Relaxed structures from a DFT study of interstitial H in amorphous In-Zn oxide (In:Zn = 1:2)

They can include metastable forms and reference structures, such as a clean host or a free molecule. Learned potentials proposed many of the starting structures, and made any amorphous part.

A periodic cell (HIn24O84Zn48, charge +1), relaxed in r2SCAN:
157
Lattice="12.4829 0 0 0 12.4829 0 0 0 12.4829" pbc="T T T"
Zn 2.584 0.046 0.091
O 12.277 11.89 0.056
In 4.877 7.936 0.305
O 11.622 2.939 0.642
O 8.102 3.769 0.621
O 2.309 4.518 0.623
In 8.394 8.998 0.622
O 8.981 6.831 0.722
Zn 11.433 0.972 0.804
O 7.494 11.141 0.834
Zn 5.594 11.437 0.821
O 9.452 0.919 0.918
O 11.432 8.495 0.867
O 2.818 7.754 0.959
O 2.263 10.803 1.043
O 2.296 1.647 1.126
O 5.084 2.834 1.106
O 5.714 6.056 1.108
Zn 9.73 2.971 1.269
Zn 4.229 4.619 1.37
O 11.374 5.75 1.417
In 0.446 4.444 1.606
O 5.115 9.664 1.698
Zn 6.825 3.147 1.99
In 0.504 11.287 2.147
Zn 3.967 1.719 2.239
Zn 12.291 7.694 2.35
In 8.344 12.223 2.414
O 4.774 12.423 2.48
O 12.222 0.698 2.624
In 9.579 6.058 2.66
O 8.42 8.945 2.695
In 3.528 10.686 2.788
Zn 1.415 1.624 2.937
Zn 2.783 7.286 2.856
O 9.723 3.9 2.998
O 1.054 6.332 2.977
O 7.452 1.53 3.1
O 3.739 5.573 3.094
Zn 5.741 6.073 3.144
Zn 6.553 9.431 3.084
O 12.389 9.629 3.261
O 10.013 11.411 3.253
O 0.638 3.529 3.481
O 6.209 4.232 3.468
O 1.98 11.908 3.592
In 10.213 9.428 3.735
O 10.857 7.383 3.801
O 3.046 2.367 3.877
O 2.954 8.958 3.926
O 6.931 11.258 3.908
Zn 5.91 0.533 3.992
O 5.706 7.862 3.969
Zn 11.065 0.226 4.133
Zn 8.726 2.591 4.136
Zn 11.287 3.56 4.142
O 8.371 6.164 4.33
In 2.601 4.421 4.378
Zn 0.058 6.028 4.601
Zn 1.15 9.187 4.724
O 10.486 1.937 4.854
H 0.837 2.429 5.059
Zn 7.113 7.307 5.202
Zn 4.366 8.537 5.321
In 5.95 3.718 5.431
Zn 1.374 12.062 5.426
O 11.002 4.965 5.521
O 5.383 1.52 5.569
O 0.432 7.661 5.72
Zn 7.245 10.795 5.709
O 1.026 1.816 5.79
O 7.951 3.115 5.831
O 11.865 12.139 5.833
O 1.33 5.072 5.934
Zn 11.002 7.572 5.916
O 10.299 9.485 5.9
In 3.233 1.869 6.035
O 3.925 3.918 6.066
In 8.859 5.142 6.118
O 7.165 8.965 6.238
O 6.654 5.631 6.312
O 1.171 10.27 6.336
O 3.761 7.061 6.403
O 3.117 12.337 6.483
In 11.473 1.498 6.723
O 4.641 10.039 6.661
Zn 7.899 1.444 6.891
Zn 11.724 10.506 6.886
Zn 5.091 12.324 6.89
O 7.085 12.141 7.04
Zn 12.18 4.755 7.083
In 1.804 6.86 7.101
O 9.635 6.973 7.114
Zn 8.882 8.781 7.104
Zn 5.245 6.319 7.391
In 2.8 10.409 7.582
O 9.694 1.255 7.709
O 11.857 3.14 7.999
Zn 3.313 4.242 7.96
Zn 6.052 9.465 7.962
O 2.664 2.4 8.162
O 8.902 4.658 8.203
O 12.277 6.354 8.356
O 5.234 4.549 8.642
O 2.077 8.508 8.555
O 5.021 0.825 8.666
O 7.4 2.098 8.748
Zn 9.3 2.911 8.744
O 2.503 5.74 8.833
O 5.494 7.69 8.812
O 8.19 9.144 8.847
O 11.638 10.16 8.81
Zn 5.568 2.653 8.855
O 12.164 0.514 9.073
In 9.983 6.297 9.132
In 0.856 2.26 9.201
Zn 7.183 4.963 9.163
In 6.951 0.012 9.378
O 2.703 11.381 9.409
Zn 10.293 0.691 9.539
O 5.921 10.679 9.489
Zn 3.36 0.939 9.575
In 0.185 8.36 9.595
In 3.593 7.493 9.699
Zn 0.678 5.396 9.898
In 9.767 9.951 9.864
Zn 7.058 8.06 10.035
O 8.944 11.927 10.029
O 8.068 6.392 10.198
O 10.665 8 10.278
In 0.732 11.654 10.287
Zn 4.331 10.803 10.522
O 9.812 2.38 10.577
O 0.775 3.637 10.732
Zn 4.718 4.523 10.731
O 10.879 5.273 10.744
O 4.008 2.717 10.839
O 1.832 0.96 10.858
O 6.665 4.19 10.932
O 0.664 9.755 11.144
O 0.786 6.899 11.179
O 3.801 9.035 11.195
Zn 11.27 3.484 11.272
O 4.063 6.226 11.313
O 6.991 0.986 11.39
Zn 7.956 2.688 11.376
Zn 5.238 1.648 11.947
Zn 2.269 2.828 11.934
O 6.805 8.185 11.97
O 9.642 10.206 11.951
O 4.433 12.215 11.956
Zn 8.578 12.221 11.986
In 11.045 6.838 12.119
In 7.441 5.73 12.238
Zn 2.274 6.269 12.245
Zn 2.15 9.252 12.309
Zn 11.543 10.099 12.387

A periodic cell (HIn24O84Zn48, charge +1), relaxed in HSE06:
157
Lattice="12.4829 0 0 0 12.4829 0 0 0 12.4829" pbc="T T T"
Zn 2.571 0.033 0.076
O 12.274 11.87 0.145
In 4.878 7.936 0.286
O 8.092 3.764 0.625
O 2.28 4.525 0.622
In 8.386 8.994 0.62
O 11.622 2.942 0.652
O 8.96 6.827 0.739
Zn 11.425 0.968 0.847
O 11.464 8.477 0.822
O 7.493 11.153 0.845
Zn 5.585 11.429 0.831
O 9.445 0.914 0.937
O 2.837 7.756 0.939
O 2.27 10.797 1.048
O 2.281 1.636 1.117
O 5.067 2.824 1.117
O 5.701 6.055 1.09
Zn 9.729 2.981 1.276
Zn 4.211 4.608 1.37
O 11.341 5.739 1.406
In 0.43 4.476 1.609
O 5.11 9.652 1.696
Zn 6.808 3.141 1.999
Zn 3.944 1.692 2.233
In 0.525 11.302 2.159
Zn 12.258 7.724 2.353
In 8.332 12.223 2.422
O 4.76 12.408 2.487
O 12.226 0.696 2.666
In 9.578 6.061 2.67
O 8.429 8.975 2.679
Zn 2.766 7.279 2.829
In 3.525 10.667 2.78
Zn 1.387 1.676 2.917
O 1.027 6.358 2.94
O 9.716 3.907 3.005
O 7.456 1.528 3.109
O 3.716 5.562 3.091
Zn 5.718 6.074 3.126
Zn 6.553 9.43 3.078
O 12.359 9.659 3.256
O 9.942 11.435 3.356
O 0.632 3.564 3.474
O 6.204 4.241 3.475
O 1.991 11.862 3.604
O 10.834 7.411 3.786
In 10.198 9.45 3.752
O 3.03 2.369 3.873
O 2.945 8.946 3.911
O 6.91 11.253 3.911
Zn 5.908 0.526 3.991
O 5.715 7.854 3.97
Zn 8.727 2.596 4.144
Zn 11.067 0.23 4.165
Zn 11.279 3.571 4.152
In 2.619 4.408 4.388
O 8.395 6.169 4.35
Zn 0.1 6.031 4.593
Zn 1.138 9.191 4.712
O 10.491 1.952 4.874
H 0.855 2.432 5.061
Zn 7.115 7.303 5.205
Zn 4.35 8.514 5.307
In 5.958 3.72 5.428
Zn 1.384 12.066 5.43
O 11.008 4.995 5.515
O 5.377 1.531 5.562
O 0.433 7.655 5.717
Zn 7.251 10.797 5.706
O 1.041 1.814 5.782
O 7.949 3.126 5.837
O 1.351 5.076 5.918
Zn 10.99 7.552 5.888
O 10.307 9.473 5.907
O 11.878 12.152 5.863
In 3.236 1.863 6.023
O 3.937 3.901 6.06
In 8.858 5.149 6.13
O 7.183 8.97 6.244
O 6.653 5.627 6.313
O 1.178 10.268 6.332
O 3.748 7.051 6.407
O 3.135 12.342 6.484
In 11.48 1.506 6.725
O 4.631 10.011 6.65
Zn 7.917 1.445 6.9
Zn 11.729 10.498 6.886
Zn 5.101 12.358 6.91
O 7.088 12.148 7.033
Zn 12.186 4.764 7.071
In 1.799 6.861 7.103
O 9.644 6.962 7.129
Zn 8.89 8.765 7.117
Zn 5.236 6.313 7.387
In 2.811 10.398 7.555
O 9.712 1.275 7.714
O 11.899 3.134 7.974
Zn 3.316 4.23 7.954
Zn 6.044 9.455 7.95
O 2.662 2.389 8.158
O 8.904 4.668 8.21
O 12.291 6.35 8.35
O 5.239 4.538 8.64
O 2.073 8.502 8.554
O 5.038 0.828 8.69
O 7.415 2.085 8.753
Zn 9.294 2.919 8.751
O 2.514 5.74 8.816
O 5.494 7.682 8.815
O 11.644 10.16 8.822
Zn 5.594 2.65 8.873
O 8.217 9.133 8.865
O 12.167 0.517 9.083
In 9.983 6.301 9.142
In 0.861 2.25 9.194
Zn 7.188 4.975 9.176
In 6.964 0.007 9.381
O 2.716 11.367 9.37
Zn 10.289 0.701 9.541
O 5.933 10.686 9.466
Zn 3.363 0.945 9.568
In 0.193 8.356 9.605
In 3.593 7.493 9.686
Zn 0.686 5.397 9.892
In 9.777 9.948 9.871
Zn 7.064 8.058 10.04
O 8.953 11.922 10.038
O 8.076 6.391 10.223
In 0.756 11.631 10.213
O 10.68 7.996 10.27
Zn 4.345 10.802 10.505
O 9.816 2.389 10.578
O 0.773 3.623 10.712
Zn 4.72 4.526 10.716
O 10.884 5.283 10.745
O 1.825 0.923 10.84
O 3.994 2.723 10.848
O 6.666 4.195 10.935
O 0.673 9.782 11.127
O 0.799 6.903 11.161
O 3.807 9.031 11.177
Zn 11.277 3.49 11.279
O 4.06 6.231 11.292
O 6.986 0.988 11.381
Zn 7.956 2.685 11.38
Zn 5.225 1.642 11.946
Zn 2.255 2.827 11.934
O 9.635 10.18 11.948
O 6.8 8.204 11.976
O 4.431 12.206 11.953
Zn 8.566 12.226 11.995
In 11.035 6.835 12.116
Zn 2.283 6.274 12.234
In 7.442 5.716 12.252
Zn 2.163 9.264 12.297
Zn 11.542 10.103 12.376

A periodic cell (HIn24O84Zn48, net moment 1 μB), relaxed in r2SCAN:
157
Lattice="12.4829 0 0 0 12.4829 0 0 0 12.4829" pbc="T T T"
O 12.32 11.884 0.12
Zn 2.656 0.091 0.171
In 4.912 7.936 0.306
O 11.631 2.942 0.638
O 8.107 3.753 0.618
O 2.339 4.54 0.604
In 8.438 8.995 0.627
O 8.992 6.816 0.724
O 7.51 11.143 0.829
Zn 5.61 11.437 0.841
O 9.492 0.919 0.922
Zn 11.497 0.99 0.857
O 11.372 8.499 0.886
O 2.858 7.76 0.956
O 5.072 2.818 1.13
O 5.734 6.045 1.103
O 2.319 10.815 1.068
O 2.222 1.665 1.165
Zn 9.742 2.967 1.27
Zn 4.232 4.606 1.385
O 11.401 5.745 1.401
In 0.475 4.434 1.572
O 5.143 9.659 1.71
Zn 6.816 3.137 1.985
Zn 3.867 1.714 2.233
In 0.579 11.338 2.195
Zn 12.318 7.729 2.337
In 8.342 12.234 2.406
O 4.764 12.434 2.475
O 12.254 0.719 2.686
In 9.612 6.057 2.659
O 8.435 8.925 2.697
In 3.567 10.669 2.833
Zn 2.814 7.281 2.854
O 9.754 3.914 2.991
O 1.076 6.389 2.954
O 7.459 1.535 3.093
O 3.761 5.564 3.104
Zn 5.764 6.061 3.143
Zn 6.578 9.421 3.092
O 12.413 9.642 3.249
O 10.016 11.382 3.179
Zn 1.294 1.702 3.397
O 0.651 3.663 3.474
O 6.265 4.236 3.48
In 10.239 9.419 3.723
O 2.018 11.81 3.692
O 10.89 7.375 3.792
O 3.096 2.42 3.882
O 2.975 8.929 3.937
O 6.924 11.265 3.904
Zn 5.896 0.557 3.974
O 5.728 7.845 3.967
Zn 11.015 0.198 4.114
Zn 8.724 2.631 4.114
Zn 11.329 3.557 4.157
O 8.407 6.179 4.337
In 2.606 4.433 4.408
Zn 0.097 6.042 4.58
Zn 1.173 9.227 4.729
O 10.472 1.94 4.804
Zn 7.135 7.305 5.205
Zn 4.368 8.473 5.326
In 5.949 3.705 5.435
O 5.386 1.56 5.545
O 11.017 4.971 5.531
Zn 1.341 12.092 5.511
O 1.062 1.62 5.556
O 0.452 7.684 5.723
Zn 7.216 10.8 5.71
O 7.97 3.119 5.83
O 11.733 12.068 5.807
O 1.34 5.101 5.948
Zn 11.019 7.551 5.904
O 10.303 9.451 5.875
In 3.149 1.867 6.031
O 3.928 3.907 6.095
In 8.878 5.14 6.116
O 7.19 8.97 6.233
O 6.677 5.626 6.313
O 3.768 6.978 6.388
O 1.193 10.294 6.361
O 3.282 12.322 6.51
In 11.609 1.527 6.587
O 4.632 9.903 6.67
Zn 5.181 0.006 6.902
Zn 8.029 1.441 6.883
Zn 11.714 10.481 6.887
O 7.131 12.17 7.029
Zn 12.208 4.755 7.081
In 1.816 6.875 7.111
O 9.652 6.973 7.122
Zn 8.903 8.783 7.101
Zn 5.262 6.303 7.396
H 1.068 0.206 7.566
In 2.851 10.447 7.588
O 9.833 1.282 7.66
O 11.934 3.111 7.963
Zn 3.331 4.239 7.974
Zn 6.059 9.454 7.957
O 2.666 2.402 8.17
O 8.934 4.66 8.205
O 12.294 6.352 8.367
O 5.265 4.561 8.646
O 2.097 8.517 8.565
O 5.085 0.893 8.715
O 7.503 2.082 8.736
Zn 9.416 2.922 8.702
Zn 5.693 2.697 8.848
O 2.523 5.743 8.847
O 5.523 7.673 8.82
O 8.207 9.138 8.848
O 11.62 10.095 8.783
In 10.016 6.304 9.132
In 0.867 2.22 9.226
Zn 7.224 4.978 9.164
O 12.16 0.489 9.3
In 6.979 0.018 9.388
O 2.744 11.393 9.438
Zn 10.285 0.682 9.511
O 5.934 10.694 9.465
Zn 3.413 0.988 9.599
In 0.203 8.369 9.605
In 3.617 7.507 9.697
Zn 0.708 5.389 9.902
In 9.787 9.944 9.867
Zn 7.082 8.058 10.04
O 8.951 11.918 10.019
O 8.097 6.393 10.211
O 10.68 7.995 10.303
In 0.819 11.673 10.422
Zn 4.362 10.82 10.531
O 9.834 2.389 10.559
O 0.789 3.63 10.732
Zn 4.733 4.529 10.731
O 10.892 5.264 10.742
O 1.908 0.981 10.893
O 4.024 2.738 10.87
O 6.689 4.179 10.915
O 0.796 6.898 11.184
O 3.836 9.047 11.2
O 0.682 9.746 11.181
Zn 11.293 3.474 11.267
O 4.098 6.242 11.308
O 7.022 0.994 11.396
Zn 7.999 2.689 11.351
Zn 5.269 1.665 11.96
Zn 2.282 2.813 11.97
O 6.836 8.202 11.973
O 9.663 10.23 11.951
O 4.471 12.226 11.967
Zn 8.616 12.223 11.99
In 11.06 6.83 12.121
In 7.462 5.711 12.243
Zn 2.303 6.288 12.236
Zn 2.198 9.273 12.331
Zn 11.558 10.112 12.435

A periodic cell (HIn24O84Zn48, net moment 1 μB), relaxed in HSE06:
157
Lattice="12.4829 0 0 0 12.4829 0 0 0 12.4829" pbc="T T T"
O 12.356 11.893 0.163
In 4.927 7.926 0.282
Zn 2.891 0.03 0.413
O 11.654 2.961 0.637
O 8.122 3.751 0.588
O 2.328 4.532 0.589
In 8.436 8.995 0.602
O 8.993 6.822 0.713
O 7.542 11.155 0.83
O 9.525 0.918 0.926
Zn 11.528 1.012 0.903
O 2.892 7.733 0.944
O 11.398 8.507 0.875
Zn 5.647 11.415 0.856
O 2.274 1.648 1.085
O 5.077 2.83 1.127
O 5.756 6.045 1.072
O 2.336 10.76 1.089
Zn 9.756 2.977 1.256
Zn 4.234 4.625 1.349
O 11.41 5.761 1.387
In 0.481 4.461 1.578
O 5.155 9.645 1.703
Zn 6.825 3.149 1.965
In 0.62 11.327 2.225
Zn 3.856 1.782 2.259
Zn 12.323 7.719 2.33
In 8.359 12.243 2.4
O 4.717 12.435 2.432
In 9.61 6.068 2.641
O 12.296 0.699 2.713
O 8.447 8.924 2.66
Zn 2.834 7.268 2.841
O 1.093 6.389 2.946
In 3.6 10.618 2.851
O 9.73 3.93 2.972
O 7.46 1.53 3.07
O 3.775 5.546 3.089
Zn 5.769 6.058 3.119
Zn 6.595 9.403 3.085
O 9.992 11.38 3.211
O 12.412 9.649 3.254
Zn 1.224 1.753 3.515
O 0.622 3.701 3.482
O 6.304 4.242 3.479
In 10.242 9.405 3.671
O 2.062 11.752 3.7
O 10.897 7.367 3.762
Zn 5.891 0.545 3.931
O 3.05 2.439 3.885
O 2.988 8.903 3.942
O 6.912 11.265 3.875
O 5.734 7.838 3.967
Zn 11.028 0.171 4.12
Zn 8.704 2.642 4.1
Zn 11.285 3.594 4.142
O 8.449 6.198 4.347
In 2.624 4.455 4.41
Zn 0.134 6.039 4.582
Zn 1.19 9.218 4.729
O 10.468 1.936 4.766
Zn 7.143 7.304 5.194
Zn 4.376 8.491 5.345
In 5.966 3.698 5.417
O 5.353 1.544 5.505
O 11.017 4.972 5.548
Zn 1.381 12.081 5.505
O 1.071 1.609 5.6
O 0.434 7.685 5.726
Zn 7.247 10.816 5.679
O 7.973 3.113 5.833
Zn 10.981 7.516 5.846
O 10.266 9.423 5.81
O 11.77 12.082 5.824
In 3.165 1.879 6.022
O 1.365 5.109 5.951
O 3.958 3.916 6.053
In 8.873 5.148 6.119
O 7.176 8.988 6.218
O 6.686 5.623 6.301
O 3.76 7 6.4
O 1.204 10.294 6.371
In 11.591 1.547 6.522
O 3.224 12.357 6.59
O 4.599 9.948 6.686
Zn 11.703 10.395 6.748
Zn 5.167 0.001 6.894
Zn 8.051 1.429 6.889
O 7.135 12.175 7.006
Zn 12.22 4.759 7.083
In 1.809 6.902 7.105
O 9.65 6.975 7.123
Zn 8.885 8.769 7.084
Zn 5.272 6.318 7.375
In 2.83 10.476 7.631
O 9.873 1.292 7.668
O 11.967 3.058 7.938
Zn 3.365 4.28 7.925
Zn 6.049 9.467 7.936
O 2.697 2.44 8.122
O 8.953 4.682 8.199
O 12.291 6.341 8.35
O 5.284 4.563 8.627
O 2.088 8.54 8.572
O 5.122 0.9 8.698
O 7.539 2.072 8.742
Zn 9.411 2.944 8.69
O 11.559 10.147 8.691
O 2.543 5.774 8.816
O 5.52 7.685 8.806
O 8.217 9.139 8.836
H 11.944 11.741 8.822
Zn 5.733 2.701 8.867
Zn 7.238 5.015 9.147
In 10.026 6.332 9.129
In 0.919 2.302 9.169
O 12.139 0.142 9.264
In 6.988 0.015 9.381
Zn 10.254 0.728 9.534
Zn 3.436 1.017 9.548
O 5.958 10.7 9.455
O 2.761 11.437 9.494
In 0.211 8.442 9.595
In 3.624 7.514 9.679
In 9.771 9.952 9.848
Zn 0.743 5.459 9.88
Zn 7.078 8.075 10.03
O 8.953 11.921 10.018
O 8.105 6.418 10.207
O 10.718 8.032 10.268
O 9.897 2.406 10.539
Zn 4.394 10.799 10.522
O 1.813 1.162 10.719
O 0.784 3.696 10.678
Zn 4.759 4.539 10.695
In 0.991 11.76 10.708
O 4.062 2.732 10.839
O 10.848 5.308 10.76
O 6.717 4.188 10.886
O 0.815 6.951 11.169
O 3.837 9.035 11.189
O 0.685 9.781 11.182
Zn 8.024 2.695 11.325
Zn 11.329 3.535 11.271
O 4.1 6.24 11.28
O 7.045 1.007 11.379
Zn 2.3 2.815 11.933
O 9.666 10.217 11.928
O 4.525 12.215 11.949
Zn 5.298 1.684 11.954
O 6.833 8.24 11.961
Zn 8.62 12.235 11.991
In 11.075 6.859 12.113
In 7.491 5.704 12.225
Zn 2.313 6.277 12.212
Zn 2.198 9.221 12.325
Zn 11.546 10.122 12.419

A periodic cell (HIn24O84Zn48, charge -1), relaxed in r2SCAN:
157
Lattice="12.4829 0 0 0 12.4829 0 0 0 12.4829" pbc="T T T"
Zn 2.65 0.069 0.148
In 4.926 7.931 0.288
O 12.356 11.799 0.258
O 11.63 2.921 0.615
O 8.102 3.755 0.625
O 2.334 4.53 0.573
In 8.466 8.977 0.619
O 9.008 6.801 0.72
Zn 11.527 0.962 0.789
O 7.518 11.127 0.823
Zn 5.619 11.426 0.822
O 9.503 0.898 0.906
O 2.873 7.757 0.943
O 11.358 8.461 0.878
O 2.227 1.664 1.132
O 5.071 2.815 1.129
O 5.733 6.044 1.103
O 2.365 10.805 1.076
Zn 9.738 2.939 1.245
Zn 4.222 4.593 1.371
O 11.41 5.716 1.384
In 0.476 4.393 1.543
O 5.172 9.642 1.697
Zn 6.817 3.13 1.981
Zn 3.852 1.7 2.217
In 0.609 11.351 2.224
Zn 12.321 7.732 2.336
In 8.347 12.222 2.398
O 4.783 12.433 2.457
O 12.262 0.753 2.679
In 9.639 6.027 2.65
O 8.457 8.934 2.69
Zn 2.822 7.28 2.839
In 3.603 10.655 2.821
O 1.084 6.405 2.938
O 9.776 3.876 2.986
O 7.476 1.527 3.091
O 3.765 5.561 3.092
Zn 5.769 6.05 3.136
Zn 6.599 9.411 3.085
O 12.421 9.638 3.25
O 9.997 11.391 3.225
Zn 1.286 1.729 3.413
O 0.652 3.7 3.473
O 6.267 4.226 3.478
In 10.256 9.427 3.739
O 2.067 11.8 3.681
O 10.888 7.377 3.781
O 3.108 2.432 3.866
O 2.989 8.921 3.928
O 6.917 11.255 3.899
Zn 5.9 0.557 3.96
O 5.741 7.837 3.959
Zn 11.026 0.232 4.093
Zn 8.747 2.604 4.125
Zn 11.342 3.532 4.179
O 8.412 6.168 4.313
In 2.628 4.431 4.411
Zn 0.124 6.018 4.56
Zn 1.185 9.218 4.726
O 10.49 1.94 4.873
Zn 7.148 7.301 5.197
Zn 4.375 8.462 5.317
In 5.955 3.684 5.43
O 1.072 1.621 5.497
O 5.366 1.557 5.52
O 11.028 4.992 5.512
Zn 1.365 12.079 5.477
O 0.469 7.664 5.703
Zn 7.215 10.81 5.711
O 11.776 12.02 5.734
O 7.98 3.105 5.832
Zn 11.034 7.524 5.887
O 10.335 9.437 5.9
In 3.124 1.877 6.045
O 1.348 5.078 5.958
O 3.94 3.91 6.1
In 8.878 5.135 6.097
O 7.207 8.972 6.222
O 6.682 5.624 6.289
O 3.776 6.972 6.384
O 1.207 10.284 6.357
O 3.26 12.328 6.508
In 11.689 1.444 6.626
O 4.639 9.904 6.643
Zn 5.174 0.007 6.866
Zn 8.093 1.455 6.946
Zn 11.743 10.489 6.889
O 7.129 12.189 7.013
Zn 12.209 4.745 7.072
In 1.82 6.865 7.111
O 9.655 6.971 7.105
Zn 8.913 8.782 7.1
Zn 5.265 6.275 7.391
In 2.861 10.452 7.574
O 9.89 1.202 7.713
Zn 6.057 9.45 7.944
H 0.531 0.641 7.953
O 11.777 3.161 8.004
Zn 3.313 4.225 7.996
O 2.613 2.432 8.162
O 8.95 4.653 8.176
O 12.316 6.363 8.343
Zn 9.712 2.989 8.613
O 5.28 4.565 8.632
O 2.106 8.512 8.554
O 5.05 0.909 8.669
O 7.501 2.085 8.744
Zn 5.697 2.699 8.782
O 5.542 7.668 8.804
O 8.225 9.141 8.849
O 11.685 10.226 8.835
O 2.542 5.754 8.851
In 10.04 6.301 9.111
In 0.745 2.079 9.203
Zn 7.275 4.915 9.172
In 6.924 0.034 9.38
O 5.873 10.711 9.418
O 2.681 11.363 9.418
Zn 3.382 1.036 9.546
Zn 10.145 0.726 9.629
In 0.236 8.384 9.613
In 3.633 7.513 9.685
Zn 0.697 5.36 9.889
In 9.804 9.971 9.861
Zn 7.112 8.023 10.018
O 8.85 11.883 10.033
O 11.896 0.724 10.246
O 8.139 6.372 10.199
O 10.708 8.011 10.26
In 0.754 11.673 10.402
O 9.732 2.531 10.532
Zn 4.311 10.842 10.505
O 0.799 3.577 10.657
Zn 4.723 4.54 10.709
O 10.96 5.26 10.704
O 1.983 0.929 10.886
O 4.03 2.755 10.851
O 6.666 4.223 10.929
Zn 11.311 3.424 11.232
O 0.807 6.886 11.168
O 3.849 9.049 11.188
O 0.696 9.74 11.196
Zn 7.948 2.722 11.302
O 4.108 6.254 11.301
O 6.995 1.01 11.399
Zn 2.263 2.786 11.908
O 9.683 10.214 11.944
Zn 5.238 1.665 11.953
O 6.861 8.175 11.958
O 4.487 12.211 11.959
Zn 8.577 12.236 11.989
In 11.085 6.808 12.099
Zn 2.309 6.287 12.226
In 7.466 5.715 12.25
Zn 2.219 9.287 12.332
Zn 11.568 10.084 12.452

A periodic cell (HIn24O84Zn48, charge -1), relaxed in HSE06:
157
Lattice="12.4829 0 0 0 12.4829 0 0 0 12.4829" pbc="T T T"
Zn 2.621 0.041 0.069
In 4.927 7.933 0.27
O 12.334 11.788 0.322
O 11.629 2.92 0.636
O 8.096 3.748 0.627
O 2.321 4.537 0.561
In 8.45 8.969 0.614
O 8.998 6.801 0.732
Zn 11.524 0.96 0.826
O 11.404 8.441 0.83
O 7.512 11.134 0.844
Zn 5.604 11.423 0.832
O 9.501 0.886 0.936
O 2.886 7.776 0.927
O 2.253 1.66 1.019
O 5.054 2.8 1.141
O 5.728 6.043 1.083
O 2.36 10.811 1.076
Zn 9.726 2.936 1.259
Zn 4.21 4.579 1.373
O 11.388 5.688 1.363
In 0.475 4.401 1.539
O 5.165 9.632 1.695
Zn 6.802 3.128 1.987
Zn 3.795 1.677 2.194
In 0.627 11.366 2.239
Zn 12.3 7.759 2.337
In 8.337 12.219 2.412
O 4.751 12.423 2.458
O 12.272 0.752 2.721
In 9.642 6.026 2.652
O 8.467 8.969 2.672
Zn 2.812 7.276 2.81
In 3.593 10.639 2.805
O 1.069 6.422 2.893
O 9.751 3.882 2.998
O 7.481 1.525 3.099
O 3.75 5.556 3.088
Zn 5.761 6.048 3.118
Zn 6.599 9.42 3.085
O 12.389 9.665 3.245
O 9.921 11.414 3.354
Zn 1.218 1.777 3.501
O 0.63 3.744 3.476
O 6.255 4.229 3.492
O 2.066 11.739 3.71
O 10.872 7.397 3.757
In 10.244 9.441 3.751
Zn 5.89 0.557 3.941
O 3.063 2.429 3.852
O 2.987 8.91 3.91
O 6.893 11.258 3.904
O 5.758 7.829 3.957
Zn 11.029 0.236 4.132
Zn 8.743 2.592 4.153
Zn 11.311 3.565 4.185
O 8.434 6.182 4.323
In 2.654 4.426 4.416
Zn 0.171 6.015 4.539
Zn 1.178 9.216 4.704
O 10.504 1.959 4.898
Zn 7.156 7.314 5.203
Zn 4.368 8.427 5.293
In 5.96 3.692 5.441
O 1.074 1.624 5.536
O 5.344 1.567 5.497
O 11.03 5.031 5.51
Zn 1.368 12.083 5.5
O 0.478 7.649 5.689
Zn 7.258 10.855 5.714
O 7.971 3.13 5.846
O 11.78 12.041 5.783
O 1.369 5.079 5.936
Zn 11.03 7.495 5.856
O 10.357 9.419 5.902
In 3.132 1.875 6.033
O 3.948 3.899 6.085
In 8.87 5.15 6.104
O 7.236 9.007 6.219
O 6.687 5.635 6.291
O 1.204 10.271 6.346
O 3.773 6.963 6.396
O 3.263 12.339 6.545
In 11.679 1.452 6.65
O 4.635 9.875 6.614
Zn 5.2 0.06 6.87
Zn 11.749 10.472 6.889
O 7.151 12.227 7.023
Zn 8.063 1.544 7.052
Zn 12.219 4.772 7.053
In 1.822 6.855 7.106
O 9.663 6.965 7.112
Zn 8.927 8.772 7.105
Zn 5.264 6.259 7.408
In 2.874 10.41 7.517
O 9.885 1.277 7.748
Zn 6.053 9.445 7.918
H 0.553 0.628 7.972
O 11.836 3.173 7.995
Zn 3.341 4.205 8.004
O 2.619 2.41 8.142
O 8.979 4.654 8.17
O 12.332 6.367 8.333
O 2.096 8.495 8.546
Zn 9.854 3.062 8.646
O 5.284 4.566 8.644
O 5.043 0.839 8.695
O 7.41 2.12 8.831
O 2.555 5.749 8.838
O 5.535 7.679 8.802
O 8.274 9.117 8.867
O 11.702 10.247 8.858
Zn 5.557 2.654 9.071
In 10.021 6.322 9.119
In 0.761 2.076 9.217
Zn 7.29 4.844 9.159
Zn 3.291 0.826 9.347
In 6.929 0.029 9.391
O 5.914 10.691 9.409
O 2.677 11.295 9.361
In 0.246 8.372 9.625
Zn 10.125 0.753 9.652
In 3.63 7.523 9.666
Zn 0.712 5.366 9.875
In 9.813 9.976 9.877
Zn 7.116 8.008 10.009
O 8.856 11.883 10.049
O 11.897 0.704 10.227
O 8.134 6.35 10.196
O 10.728 8.012 10.248
In 0.722 11.637 10.261
O 9.754 2.555 10.543
Zn 4.349 10.821 10.486
O 0.814 3.576 10.649
Zn 4.755 4.619 10.72
O 10.968 5.272 10.689
O 1.991 0.889 10.786
O 4.121 2.796 10.794
O 6.678 4.235 10.944
O 0.813 6.887 11.157
O 3.849 9.05 11.17
O 0.702 9.768 11.172
Zn 7.944 2.711 11.28
Zn 11.331 3.446 11.264
O 4.095 6.3 11.296
O 6.99 1 11.414
Zn 2.314 2.784 11.841
O 9.674 10.186 11.948
O 4.486 12.188 11.941
Zn 5.215 1.642 11.962
O 6.858 8.181 11.957
Zn 8.558 12.237 12.009
In 11.095 6.8 12.092
Zn 2.308 6.303 12.233
In 7.482 5.703 12.257
Zn 2.228 9.31 12.315
Zn 11.57 10.089 12.441
